Relaxed surfaces of Ag17Rb2 (Fmmm)

Miller indices refer to the conventional cell with roughly a = 8.1 Å, b = 5.7 Å, c = 80.2 Å. A slab's termination, or an adsorbate's site, needn't be the most stable one. Unless it was free, the lattice is the bulk crystal's, which may come from another functional.

A (001) slab (34 Ag and 4 Rb atoms), relaxed in r2SCAN+rVV10 with the first 31 atoms held:
38
Lattice="4.9855 0 0 -1.6909 4.69 0 0 0 51.8911" pbc="T T F"
Rb 0 0 15.986
Ag 2.493 0 18.483
Ag -0.845 2.345 18.483
Ag 0 0 19.825
Ag 1.647 2.345 19.797
Ag 2.493 0 21.323
Ag -0.845 2.345 21.323
Ag 0 0 22.741
Ag 1.647 2.345 22.734
Ag 2.493 0 24.193
Ag -0.845 2.345 24.193
Ag 0 0 25.631
Ag 1.647 2.345 25.631
Ag 2.493 0 27.078
Ag -0.845 2.345 27.078
Ag 0 0 28.518
Ag 1.647 2.345 28.518
Ag 2.493 0 29.964
Ag -0.845 2.345 29.964
Ag 0 0 31.41
Ag 1.647 2.345 31.409
Ag 2.493 0 32.85
Ag -0.845 2.345 32.85
Ag 0 0 34.297
Ag 1.647 2.345 34.297
Ag 2.493 0 35.735
Ag -0.845 2.345 35.735
Ag 0 0 37.187
Ag 1.647 2.345 37.194
Ag 2.493 0 38.605
Ag -0.845 2.345 38.605
Rb 0 0 7.949
Rb 1.647 2.345 11.894
Ag 0 0 40.093
Ag 1.647 2.345 40.124
Ag 2.493 0 41.442
Ag -0.845 2.345 41.442
Rb 0 0 43.891

A (115) slab (102 Ag and 12 Rb atoms), relaxed in r2SCAN+rVV10 with the first 81 atoms held:
114
Lattice="4.9855 0 0 1.7345 41.7546 0 0 0 34.3022" pbc="T T F"
Ag 1.735 37.596 12.208
Ag 3.338 4.817 12.391
Ag 5.875 30.077 12.451
Ag 4.227 38.985 12.614
Ag 0.845 6.197 12.795
Ag 3.382 31.339 12.82
Ag 1.735 40.367 13.019
Ag 3.338 7.597 13.204
Ag 5.875 32.803 13.249
Ag 2.493 0 13.425
Ag 0.845 8.952 13.6
Ag 3.382 34.157 13.645
Ag 4.986 1.388 13.831
Ag 3.338 10.416 14.029
Rb 5.029 27.023 14.001
Ag 5.875 35.557 14.055
Ag 2.493 2.77 14.235
Ag 0.845 11.678 14.398
Ag 3.382 36.938 14.459
Ag 4.986 4.159 14.641
Ag 2.536 29.418 14.702
Ag 5.875 38.326 14.865
Ag 2.493 5.539 15.045
Rb 1.691 22.445 15.105
Ag 5.029 30.707 15.079
Ag 3.382 39.709 15.269
Ag 4.986 6.932 15.453
Ag 2.536 32.144 15.499
Ag 5.875 41.096 15.675
Ag 2.493 8.293 15.851
Ag 5.029 33.505 15.898
Ag 1.647 0.729 16.081
Rb 3.338 17.993 16.246
Ag 4.986 9.731 16.272
Ag 2.536 34.899 16.305
Ag 4.14 2.112 16.486
Ag 2.493 11.019 16.649
Ag 5.029 36.279 16.709
Ag 1.647 3.5 16.892
Ag 4.184 28.76 16.953
Ag 2.536 37.668 17.115
Ag 4.14 4.88 17.296
Rb 4.986 13.415 17.35
Ag 1.691 30.022 17.322
Ag 5.029 39.05 17.52
Ag 1.647 6.28 17.705
Ag 4.184 31.486 17.75
Ag 2.536 40.438 17.926
Ag 4.14 7.635 18.102
Ag 1.691 32.84 18.146
Ag 3.295 0.071 18.332
Ag 1.647 9.099 18.53
Rb 3.338 25.706 18.502
Ag 4.184 34.24 18.556
Ag 0.802 1.453 18.736
Ag 4.14 10.361 18.899
Ag 1.691 35.621 18.96
Ag 3.295 2.842 19.143
Ag 5.831 28.101 19.203
Ag 4.184 37.009 19.366
Ag 0.802 4.222 19.546
Rb 4.986 21.128 19.606
Ag 3.338 29.39 19.58
Ag 1.691 38.392 19.771
Ag 3.295 5.615 19.954
Ag 5.831 30.827 20.001
Ag 4.184 39.779 20.177
Ag 0.802 6.976 20.352
Ag 3.338 32.188 20.399
Ag 6.676 41.166 20.582
Rb 1.647 16.676 20.747
Ag 3.295 8.414 20.773
Ag 5.831 33.582 20.807
Ag 2.449 0.795 20.987
Ag 0.802 9.702 21.15
Ag 3.338 34.962 21.211
Ag 4.942 2.183 21.393
Ag 5.831 36.351 21.617
Ag 2.449 3.563 21.797
Rb 3.295 12.098 21.851
Ag 3.338 37.733 22.021
Ag 2.76 31.665 8.073
Ag 5.218 32.893 8.41
Ag 2.656 34.327 8.768
Ag 5.123 35.638 9.16
Rb 1.843 28.551 9.388
Ag 2.608 37.005 9.56
Ag 5.09 38.355 9.96
Ag 4.328 30.809 10.213
Ag 2.587 39.715 10.371
Ag 1.797 32.085 10.62
Ag 5.073 41.083 10.774
Ag 4.253 33.526 11.022
Ag 0.841 0.696 11.179
Ag 1.748 34.865 11.408
Ag 3.333 2.067 11.579
Ag 4.232 36.252 11.811
Ag 0.842 3.448 11.983
Ag 4.936 4.938 22.202
Ag 5.834 39.098 22.426
Ag 2.437 6.282 22.594
Ag 3.339 40.465 22.831
Ag 4.906 7.743 22.991
Ag 4.093 0.079 23.234
Ag 2.386 9.006 23.376
Ag 1.593 1.443 23.636
Ag 4.074 2.789 24.039
Rb 2.765 19.978 23.994
Ag 1.558 4.156 24.447
Ag 4.024 5.466 24.841
Rb 4.809 15.496 25.13
Ag 1.452 6.894 25.209
Ag 3.899 8.129 25.531
Rb 1.196 10.531 26.222

A (113) slab (102 Ag and 12 Rb atoms), relaxed in r2SCAN+rVV10 with the first 62 atoms held:
114
Lattice="4.9855 0 0 0.0436 40.6874 0 0 0 31.8503" pbc="T T F"
Ag 2.493 0 12.245
Ag 4.986 1.424 12.495
Ag 4.184 28.974 12.569
Ag 2.493 2.843 12.744
Ag 1.691 30.269 12.797
Ag 4.986 4.268 12.994
Rb 3.338 18.194 13.058
Ag 4.184 31.771 13.06
Ag 2.493 5.684 13.243
Ag 1.691 33.161 13.304
Ag 4.986 7.114 13.494
Ag 4.184 34.598 13.557
Ag 2.493 8.511 13.739
Ag 1.691 36.014 13.805
Ag 4.986 9.986 13.998
Ag 4.184 37.439 14.055
Ag 2.493 11.308 14.23
Ag 1.691 38.858 14.305
Rb 3.338 26.11 14.447
Ag 4.184 40.282 14.554
Rb 4.986 13.767 14.662
Ag 1.647 1.018 14.804
Ag 0.845 28.568 14.879
Ag 4.14 2.437 15.054
Ag 3.338 29.89 15.111
Ag 1.647 3.862 15.304
Ag 0.845 31.365 15.37
Ag 4.14 5.279 15.552
Ag 3.338 32.762 15.615
Ag 1.647 6.715 15.805
Ag 0.845 34.192 15.866
Ag 4.14 8.106 16.049
Rb 4.986 21.682 16.051
Ag 3.338 35.609 16.115
Ag 1.647 9.608 16.312
Ag 0.845 37.034 16.365
Ag 4.14 10.903 16.54
Ag 3.338 38.452 16.614
Ag 0.845 39.876 16.864
Ag 3.295 0.613 17.114
Ag 2.493 28.163 17.189
Ag 0.802 2.032 17.363
Ag 4.986 29.458 17.416
Ag 3.295 3.457 17.613
Rb 1.647 17.383 17.677
Ag 2.493 30.96 17.68
Ag 0.802 4.873 17.862
Ag 4.986 32.35 17.924
Ag 3.295 6.303 18.113
Ag 2.493 33.787 18.176
Ag 0.802 7.7 18.358
Ag 4.986 35.203 18.425
Ag 3.295 9.175 18.617
Ag 2.493 36.628 18.675
Ag 0.802 10.497 18.849
Ag 4.986 38.047 18.924
Rb 1.647 25.299 19.067
Ag 2.493 39.471 19.174
Rb 3.295 12.956 19.281
Ag 4.942 0.207 19.424
Ag 4.14 27.757 19.498
Ag 2.449 1.626 19.673
Ag 1.046 30.065 8.051
Ag 3.508 31.331 8.244
Ag 0.948 32.791 8.445
Ag 3.418 34.141 8.687
Ag 0.905 35.544 8.938
Ag 3.389 36.929 9.179
Ag 0.89 38.327 9.43
Rb 0.126 27.063 9.717
Ag 3.379 39.725 9.676
Ag 0.84 0.437 9.926
Ag 3.331 1.836 10.176
Ag 2.627 29.464 10.265
Ag 0.838 3.243 10.423
Ag 0.097 30.775 10.532
Ag 3.33 4.646 10.669
Ag 2.556 32.256 10.77
Ag 0.838 6.042 10.913
Ag 0.052 33.637 11.008
Ag 3.341 7.451 11.155
Ag 2.537 35.059 11.255
Ag 0.861 8.817 11.384
Rb 1.537 22.477 11.517
Ag 0.039 36.463 11.502
Ag 3.4 10.26 11.679
Ag 2.529 37.87 11.749
Ag 0.935 11.533 11.931
Ag 5.024 39.29 11.999
Ag 1.649 29.124 19.73
Ag 4.943 3.026 19.92
Ag 4.164 30.559 19.993
Ag 2.446 4.433 20.166
Ag 1.67 31.963 20.246
Ag 4.933 5.859 20.418
Ag 4.163 33.377 20.49
Rb 3.261 20.835 20.633
Ag 2.434 7.238 20.659
Ag 1.666 34.79 20.739
Ag 4.903 8.738 20.889
Ag 4.154 36.198 20.988
Ag 2.378 10.038 21.142
Ag 1.659 37.616 21.237
Ag 4.148 39.023 21.481
Ag 1.649 40.426 21.734
Ag 4.09 1.142 21.988
Ag 1.589 2.541 22.239
Rb 0.109 16.533 22.246
Ag 4.071 3.924 22.482
Ag 1.557 5.327 22.733
Ag 4.023 6.673 22.982
Ag 1.453 8.131 23.187
Ag 3.904 9.394 23.372
Rb 1.239 11.8 23.905

A (111) slab (102 Ag and 12 Rb atoms), relaxed in r2SCAN+rVV10 with the first 41 atoms held:
114
Lattice="4.9855 0 0 -1.6473 40.1431 0 0 0 29.5616" pbc="T T F"
Rb 0 21.976 12.248
Ag 2.493 28.545 12.632
Ag 0 29.857 12.709
Ag 2.493 31.38 12.798
Ag 0 32.789 12.88
Ag 2.493 34.245 12.966
Ag 0 35.681 13.05
Ag 2.493 37.125 13.134
Ag 0 38.563 13.218
Ag 2.493 40.006 13.303
Ag 1.647 1.306 13.387
Ag 4.14 2.744 13.471
Ag 1.647 4.188 13.556
Ag 4.14 5.624 13.64
Ag 1.647 7.08 13.725
Ag 4.14 8.489 13.807
Ag 1.647 10.012 13.897
Ag 4.14 11.325 13.973
Rb 1.647 17.893 14.358
Rb 1.647 25.916 14.827
Ag -0.845 28.408 14.973
Ag 1.647 29.748 15.051
Ag -0.845 31.243 15.139
Ag 1.647 32.659 15.222
Ag -0.845 34.108 15.307
Ag 1.647 35.544 15.391
Ag -0.845 36.988 15.475
Ag 1.647 38.425 15.559
Ag -0.845 39.869 15.644
Ag 3.295 1.17 15.728
Ag 0.802 2.607 15.812
Ag 3.295 4.051 15.897
Ag 0.802 5.487 15.981
Ag 3.295 6.936 16.066
Ag 0.802 8.352 16.148
Ag 3.295 9.848 16.236
Ag 0.802 11.188 16.314
Rb 3.295 13.68 16.46
Rb 3.295 21.702 16.93
Ag 0.802 28.271 17.314
Ag 3.295 29.583 17.391
Ag -0.653 29.089 8.021
Ag 1.808 30.369 8.068
Ag -0.751 31.843 8.098
Ag 1.719 33.212 8.184
Ag -0.793 34.634 8.27
Ag 1.69 36.037 8.35
Ag -0.809 37.453 8.436
Ag 1.679 38.868 8.521
Ag 0.832 0.14 8.603
Ag 3.327 1.553 8.686
Ag 0.839 2.97 8.768
Ag 3.338 4.386 8.847
Ag 0.854 5.791 8.932
Ag 3.366 7.212 9.011
Ag 0.896 8.585 9.086
Ag 3.453 10.049 9.225
Ag 0.99 11.332 9.331
Rb 3.004 18.185 9.766
Rb 3.399 26.295 10.001
Ag 0.926 28.751 10.292
Ag 3.384 30.088 10.401
Ag 0.86 31.587 10.469
Ag 3.341 32.987 10.545
Ag 0.842 34.428 10.627
Ag 3.328 35.852 10.71
Ag 0.83 37.28 10.793
Ag 3.321 38.716 10.879
Ag 2.475 0.001 10.963
Ag -0.016 1.428 11.046
Ag 2.478 2.865 11.129
Ag -0.01 4.292 11.213
Ag 2.49 5.716 11.296
Ag 0.004 7.156 11.383
Ag 2.509 8.555 11.47
Ag 0.053 10.05 11.576
Ag 2.586 11.389 11.622
Rb 0.126 13.875 11.695
Ag 0.809 31.125 17.477
Ag 3.304 32.53 17.56
Ag 0.815 33.988 17.643
Ag 3.312 35.419 17.729
Ag 0.822 36.852 17.814
Ag 3.315 38.294 17.897
Ag 0.821 39.725 17.982
Ag -0.025 1.012 18.065
Ag 2.465 2.453 18.151
Ag -0.032 3.882 18.234
Ag 2.454 5.311 18.317
Ag -0.046 6.759 18.404
Ag 2.439 8.161 18.485
Ag -0.078 9.676 18.543
Ag 2.382 11.004 18.644
Rb -0.424 17.525 19.053
Rb -0.392 25.899 19.607
Ag 2.294 28.39 19.66
Ag -0.152 29.665 19.746
Ag 2.412 31.131 19.861
Ag -0.056 32.502 19.926
Ag 2.454 33.925 20.005
Ag -0.031 35.329 20.09
Ag 2.466 36.745 20.172
Ag -0.024 38.165 20.253
Ag 2.469 39.582 20.335
Ag 1.62 0.855 20.42
Ag 4.106 2.274 20.506
Ag 1.605 3.69 20.591
Ag 4.087 5.093 20.673
Ag 1.573 6.515 20.761
Ag 4.039 7.885 20.852
Ag 1.469 9.356 20.893
Ag 3.921 10.636 20.929
Rb 1.262 13.091 21.199
Rb 1.618 21.373 21.373

A (111) slab (102 Ag and 12 Rb atoms), relaxed in r2SCAN+rVV10 with the first 40 atoms held:
114
Lattice="4.9855 0 0 -1.6473 40.1431 0 0 0 29.4765" pbc="T T F"
Rb 0 13.954 12.163
Rb 0 21.976 12.632
Ag 2.493 28.545 13.016
Ag 0 29.857 13.093
Ag 2.493 31.38 13.182
Ag 0 32.789 13.265
Ag 2.493 34.245 13.35
Ag 0 35.681 13.434
Ag 2.493 37.125 13.518
Ag 0 38.563 13.603
Ag 2.493 40.006 13.687
Ag 1.647 1.306 13.771
Ag 4.14 2.744 13.856
Ag 1.647 4.188 13.94
Ag 4.14 5.624 14.024
Ag 1.647 7.08 14.109
Ag 4.14 8.489 14.192
Ag 1.647 10.012 14.281
Ag 4.14 11.325 14.358
Rb 1.647 17.893 14.742
Rb 1.647 25.916 15.212
Ag -0.845 28.408 15.357
Ag 1.647 29.748 15.436
Ag -0.845 31.243 15.523
Ag 1.647 32.659 15.606
Ag -0.845 34.108 15.691
Ag 1.647 35.544 15.775
Ag -0.845 36.988 15.859
Ag 1.647 38.425 15.944
Ag -0.845 39.869 16.028
Ag 3.295 1.17 16.113
Ag 0.802 2.607 16.197
Ag 3.295 4.051 16.281
Ag 0.802 5.487 16.365
Ag 3.295 6.936 16.45
Ag 0.802 8.352 16.533
Ag 3.295 9.848 16.62
Ag 0.802 11.188 16.699
Rb 3.295 13.68 16.845
Rb 3.295 21.702 17.314
Rb 1.352 22.292 8.066
Ag -0.658 29.082 8.408
Ag 1.806 30.373 8.449
Ag -0.75 31.842 8.483
Ag 1.72 33.217 8.568
Ag -0.793 34.638 8.655
Ag 1.69 36.045 8.736
Ag -0.81 37.462 8.823
Ag 1.677 38.881 8.908
Ag 0.828 0.154 8.99
Ag 3.321 1.571 9.074
Ag 0.83 2.991 9.156
Ag 3.326 4.411 9.237
Ag 0.837 5.821 9.323
Ag 3.344 7.245 9.405
Ag 0.869 8.628 9.484
Ag 3.415 10.09 9.623
Ag 0.95 11.387 9.742
Rb 3.341 18.164 10.011
Rb 3.484 26.281 10.495
Ag 0.945 28.76 10.67
Ag 3.395 30.095 10.785
Ag 0.864 31.592 10.853
Ag 3.344 32.992 10.929
Ag 0.843 34.433 11.011
Ag 3.329 35.858 11.095
Ag 0.83 37.285 11.178
Ag 2.473 0.008 11.348
Ag 3.321 38.723 11.264
Ag -0.019 1.437 11.431
Ag 2.474 2.874 11.514
Ag -0.016 4.304 11.598
Ag 2.482 5.73 11.683
Ag -0.007 7.173 11.77
Ag 2.492 8.578 11.861
Ag 0.025 10.073 11.966
Ag 2.548 11.425 12.023
Ag 0.736 28.316 17.693
Ag 3.262 29.644 17.747
Ag 0.794 31.157 17.866
Ag 3.294 32.557 17.949
Ag 0.807 34.006 18.032
Ag 3.306 35.434 18.116
Ag 0.818 36.862 18.2
Ag 3.312 38.302 18.283
Ag -0.026 1.017 18.45
Ag 0.82 39.731 18.367
Ag 2.465 2.457 18.536
Ag -0.032 3.885 18.619
Ag 2.454 5.313 18.702
Ag -0.046 6.761 18.789
Ag 2.44 8.161 18.87
Ag -0.076 9.676 18.927
Ag 2.385 11 19.027
Rb 0.109 17.634 19.404
Rb -0.377 25.94 19.993
Ag 2.278 28.409 20.003
Ag -0.174 29.685 20.119
Ag 2.395 31.15 20.249
Ag -0.072 32.521 20.318
Ag 2.441 33.943 20.397
Ag -0.041 35.345 20.479
Ag 2.458 36.76 20.561
Ag -0.03 38.178 20.641
Ag 2.464 39.592 20.722
Ag 1.617 0.864 20.806
Ag 4.105 2.28 20.892
Ag 1.605 3.695 20.977
Ag 4.087 5.096 21.059
Ag 1.573 6.518 21.147
Ag 4.039 7.885 21.238
Ag 1.469 9.356 21.278
Ag 3.92 10.635 21.314
Rb 1.254 13.086 21.562

A (113) slab (102 Ag and 12 Rb atoms), relaxed in r2SCAN+rVV10 with the first 43 atoms held:
114
Lattice="4.9855 0 0 0.0436 40.6874 0 0 0 29.6836" pbc="T T F"
Ag 2.493 0 12.245
Ag 4.986 1.424 12.495
Ag 4.184 28.974 12.569
Ag 2.493 2.843 12.744
Ag 1.691 30.269 12.797
Ag 4.986 4.268 12.994
Rb 3.338 18.194 13.058
Ag 4.184 31.771 13.06
Ag 2.493 5.684 13.243
Ag 1.691 33.161 13.304
Ag 4.986 7.114 13.494
Ag 4.184 34.598 13.557
Ag 2.493 8.511 13.739
Ag 1.691 36.014 13.805
Ag 4.986 9.986 13.998
Ag 4.184 37.439 14.055
Ag 2.493 11.308 14.23
Ag 1.691 38.858 14.305
Rb 3.338 26.11 14.447
Ag 4.184 40.282 14.554
Rb 4.986 13.767 14.662
Ag 1.647 1.018 14.804
Ag 0.845 28.568 14.879
Ag 4.14 2.437 15.054
Ag 3.338 29.89 15.111
Ag 1.647 3.862 15.304
Ag 0.845 31.365 15.37
Ag 4.14 5.279 15.552
Ag 3.338 32.762 15.615
Ag 1.647 6.715 15.805
Ag 0.845 34.192 15.866
Ag 4.14 8.106 16.049
Rb 4.986 21.682 16.051
Ag 3.338 35.609 16.115
Ag 1.647 9.608 16.312
Ag 0.845 37.034 16.365
Ag 4.14 10.903 16.54
Ag 3.338 38.452 16.614
Ag 0.845 39.876 16.864
Ag 3.295 0.613 17.114
Ag 2.493 28.163 17.189
Ag 0.802 2.032 17.363
Ag 4.986 29.458 17.416
Ag 1.027 30.02 8.054
Ag 4.183 3.64 8.229
Ag 3.488 31.293 8.249
Ag 1.694 5.002 8.407
Ag 0.933 32.747 8.449
Ag 4.192 6.405 8.598
Rb 0.043 19.068 8.689
Ag 3.403 34.102 8.691
Ag 1.716 7.802 8.844
Ag 0.891 35.505 8.94
Ag 4.234 9.157 9.067
Ag 3.376 36.89 9.178
Ag 1.819 10.6 9.36
Ag 0.877 38.289 9.422
Ag 4.353 11.85 9.619
Rb 0.121 27.017 9.72
Ag 3.365 39.68 9.668
Ag 0.825 0.385 9.898
Rb 2.039 14.325 9.906
Ag 3.325 1.772 10.136
Ag 2.618 29.435 10.27
Ag 0.861 3.167 10.409
Ag 0.088 30.754 10.53
Ag 3.333 4.615 10.701
Ag 2.547 32.236 10.773
Ag 0.845 6.036 10.943
Ag 0.043 33.618 11.01
Ag 3.346 7.476 11.182
Ag 2.53 35.047 11.257
Ag 0.86 8.863 11.424
Rb 2.056 22.564 11.469
Ag 5.018 36.45 11.503
Ag 3.375 10.355 11.715
Ag 2.523 37.864 11.752
Ag 0.915 11.674 11.921
Ag 5.02 39.285 11.994
Ag 3.301 3.43 17.628
Rb 1.292 17.312 17.636
Ag 2.503 30.979 17.677
Ag 0.805 4.838 17.862
Ag 4.999 32.36 17.92
Ag 3.293 6.269 18.102
Ag 2.507 33.806 18.171
Ag 0.791 7.65 18.334
Ag 5.002 35.214 18.421
Ag 3.255 9.133 18.583
Ag 2.512 36.637 18.67
Ag 0.733 10.453 18.833
Ag 5.007 38.06 18.908
Ag 2.51 39.492 19.144
Rb 1.303 25.524 19.166
Rb 3.239 12.869 19.397
Ag 4.923 0.247 19.451
Ag 3.991 27.996 19.522
Ag 2.453 1.636 19.733
Ag 1.546 29.255 19.759
Ag 4.951 3.019 19.97
Ag 4.108 30.696 20.044
Ag 2.449 4.41 20.187
Ag 1.64 32.056 20.265
Ag 4.924 5.809 20.426
Rb 3.305 20.8 20.418
Ag 4.15 33.455 20.503
Ag 2.409 7.166 20.659
Ag 1.664 34.843 20.745
Ag 4.844 8.616 20.865
Ag 4.161 36.242 20.992
Ag 2.315 9.891 21.065
Ag 1.668 37.629 21.239
Ag 4.155 39.047 21.434
Ag 1.661 40.406 21.609

A (102) slab (102 Ag and 12 Rb atoms), relaxed in r2SCAN+rVV10 with the first 64 atoms held:
114
Lattice="5.7315 0 0 -2.8658 40.8967 0 0 0 30.9729" pbc="T T F"
Ag 0 1.417 12.528
Ag 2.866 1.416 12.528
Ag 1.433 11.657 12.531
Ag 4.299 11.657 12.531
Ag -1.433 32.022 12.514
Ag 1.433 32.022 12.514
Rb 2.866 22.385 12.634
Ag 0 4.246 13.104
Ag 2.866 4.246 13.104
Ag -1.433 34.835 13.087
Ag 1.433 34.835 13.087
Rb 0 26.386 13.448
Ag 0 7.078 13.68
Ag 2.866 7.084 13.682
Ag -1.433 37.662 13.662
Ag 1.433 37.662 13.662
Ag 0 30.148 14.214
Ag 2.866 30.121 14.209
Ag -1.433 40.49 14.238
Ag 1.433 40.49 14.238
Ag 0 9.935 14.262
Ag 2.866 9.962 14.268
Ag 1.433 2.421 14.814
Ag 4.299 2.421 14.814
Ag 0 33.005 14.796
Ag 2.866 32.998 14.794
Rb 0 13.696 15.028
Ag 1.433 5.248 15.389
Ag 4.299 5.248 15.389
Ag 0 35.837 15.372
Ag 2.866 35.837 15.372
Rb 2.866 17.698 15.843
Ag -1.433 28.426 15.945
Ag 1.433 28.426 15.945
Ag 0 38.666 15.948
Ag 2.866 38.667 15.948
Ag 1.433 8.061 15.962
Ag 4.299 8.061 15.962
Ag 0 0.602 16.525
Ag 2.866 0.603 16.525
Ag 1.433 10.843 16.529
Ag 4.299 10.843 16.529
Ag -1.433 31.208 16.512
Ag 1.433 31.208 16.512
Rb 0 21.571 16.631
Ag 0 3.432 17.101
Ag 2.866 3.432 17.101
Ag -1.433 34.021 17.084
Ag 1.433 34.021 17.084
Rb 2.866 25.573 17.446
Ag 0 6.271 17.679
Ag 2.866 6.264 17.678
Ag -1.433 36.848 17.66
Ag 1.433 36.848 17.66
Ag 0 29.307 18.206
Ag 2.866 29.334 18.212
Ag -1.433 39.676 18.236
Ag 1.433 39.676 18.236
Ag 0 9.148 18.265
Ag 2.866 9.121 18.26
Ag 1.433 1.607 18.811
Ag 4.299 1.607 18.811
Ag 0 32.184 18.792
Ag 2.866 32.191 18.793
Ag -1.425 30.412 7.815
Ag 1.426 30.41 7.816
Ag -1.431 33.045 8.538
Ag 1.431 33.044 8.538
Ag -1.432 35.762 9.109
Ag 1.432 35.762 9.109
Rb 2.873 27.533 9.173
Ag -1.433 38.534 9.676
Ag 1.433 38.533 9.676
Ag 0 31.014 10.148
Ag 2.866 31.061 10.15
Ag 1.433 0.435 10.253
Ag 4.299 0.435 10.253
Ag 1.433 3.242 10.837
Ag 4.299 3.242 10.837
Ag 0 33.875 10.811
Ag 2.866 33.888 10.812
Ag 1.433 6.057 11.414
Ag 4.298 6.057 11.414
Ag 0 36.693 11.378
Ag 2.866 36.696 11.379
Rb 0.004 17.715 11.804
Ag -1.434 29.298 11.904
Ag 1.434 29.298 11.904
Ag 0 39.503 11.945
Ag 2.866 39.504 11.945
Ag 1.435 8.86 12.004
Ag 4.297 8.86 12.004
Rb 2.866 12.745 19.178
Ag 0 35.022 19.345
Ag 2.866 35.021 19.345
Ag 1.435 4.399 19.388
Ag 4.297 4.398 19.388
Rb -0.001 16.861 19.84
Ag 1.438 7.176 19.946
Ag 4.294 7.175 19.946
Ag 2.866 37.845 19.92
Ag 0 37.854 19.921
Rb 2.865 20.936 20.544
Ag 0 40.676 20.498
Ag 2.866 40.654 20.495
Ag 1.424 9.898 20.626
Ag 4.308 9.898 20.626
Ag 0 2.538 21.085
Ag 2.866 2.584 21.092
Ag 0 5.278 21.667
Ag 2.866 5.371 21.678
Ag 0 7.981 22.226
Ag 2.866 8.137 22.274
Rb -0.004 10.975 23.685

A (101) slab (102 Ag and 12 Rb atoms), relaxed in r2SCAN+rVV10 with the first 45 atoms held:
114
Lattice="5.7315 0 0 0 40.2817 0 0 0 28.6247" pbc="T T F"
Ag 1.433 28.653 12.009
Ag 4.299 28.653 12.009
Ag 0 10.087 12.169
Ag 2.866 10.114 12.172
Ag 1.433 31.478 12.296
Ag 4.299 31.478 12.296
Rb 0 13.906 12.558
Ag 1.433 34.334 12.587
Ag 4.299 34.334 12.587
Ag 1.433 37.204 12.879
Ag 4.299 37.204 12.879
Rb 2.866 17.968 12.971
Ag 1.433 40.075 13.171
Ag 4.299 40.075 13.171
Rb 0 21.901 13.371
Ag 1.433 2.665 13.464
Ag 4.299 2.665 13.464
Ag 1.433 5.535 13.756
Ag 4.299 5.535 13.756
Rb 2.866 25.963 13.785
Ag 1.433 8.39 14.046
Ag 4.299 8.39 14.046
Ag 0 29.754 14.171
Ag 2.866 29.782 14.174
Ag 1.433 11.215 14.334
Ag 4.299 11.215 14.334
Ag 0 32.676 14.468
Ag 2.866 32.683 14.469
Ag 0 35.558 14.762
Ag 2.866 35.558 14.762
Ag 0 38.431 15.054
Ag 2.866 38.43 15.054
Ag 0 1.025 15.347
Ag 2.866 1.026 15.347
Ag 0 3.897 15.639
Ag 2.866 3.897 15.639
Ag 0 6.779 15.933
Ag 2.866 6.772 15.932
Ag 1.433 28.24 16.067
Ag 4.299 28.24 16.067
Ag 0 9.701 16.23
Ag 2.866 9.674 16.227
Ag 1.433 31.065 16.355
Ag 4.299 31.065 16.355
Rb 2.866 13.492 16.616
Rb 0 9.522 7.214
Ag 1.44 29.357 7.835
Ag 4.291 29.357 7.835
Ag 1.435 32.056 8.266
Ag 4.297 32.056 8.266
Ag 1.434 34.833 8.545
Ag 4.298 34.833 8.545
Ag 1.433 37.657 8.828
Ag 4.298 37.657 8.828
Ag 1.433 0.219 9.116
Ag 4.299 0.219 9.116
Ag 1.433 3.068 9.396
Ag 4.299 3.068 9.396
Rb 2.866 22.153 9.494
Rb 0 26.596 9.477
Ag 1.432 5.904 9.677
Ag 4.299 5.904 9.677
Ag 1.457 8.673 10.068
Ag 4.275 8.673 10.068
Ag 1.434 11.424 10.132
Ag 4.298 11.424 10.132
Ag 0 30.246 10.084
Ag 2.866 30.205 10.088
Ag 2.866 33.142 10.424
Ag 0 33.151 10.424
Ag 0 36.007 10.704
Ag 2.866 36.006 10.704
Ag 0 38.862 10.987
Ag 2.866 38.861 10.988
Ag 0 1.442 11.275
Ag 2.866 1.44 11.275
Ag 0 4.294 11.563
Ag 2.866 4.289 11.561
Ag 0 7.133 11.894
Ag 2.866 7.122 11.91
Ag 1.435 33.924 16.649
Ag 4.297 33.924 16.649
Ag 1.434 36.79 16.946
Ag 4.297 36.79 16.946
Rb 0 17.695 17.024
Ag 1.434 39.653 17.238
Ag 4.298 39.653 17.238
Rb 2.866 21.891 17.348
Ag 1.434 2.231 17.53
Ag 4.297 2.231 17.53
Ag 1.435 5.083 17.817
Ag 4.297 5.083 17.817
Ag 1.438 7.92 18.09
Ag 4.294 7.92 18.09
Ag 2.866 29.427 18.205
Ag 0 29.559 18.22
Ag 1.43 10.733 18.462
Ag 4.302 10.733 18.462
Ag 2.866 32.284 18.517
Ag 0 32.351 18.53
Rb 0 26.206 18.609
Ag 2.866 35.143 18.806
Ag 0 35.172 18.808
Ag 0 38.019 19.101
Ag 2.866 38.012 19.1
Ag 0 0.582 19.392
Ag 2.866 0.593 19.394
Ag 0 3.416 19.689
Ag 2.866 3.452 19.692
Ag 0 6.218 19.982
Ag 2.866 6.298 19.984
Ag 0 8.988 20.248
Ag 2.866 9.132 20.278
Rb 0 12.154 21.349
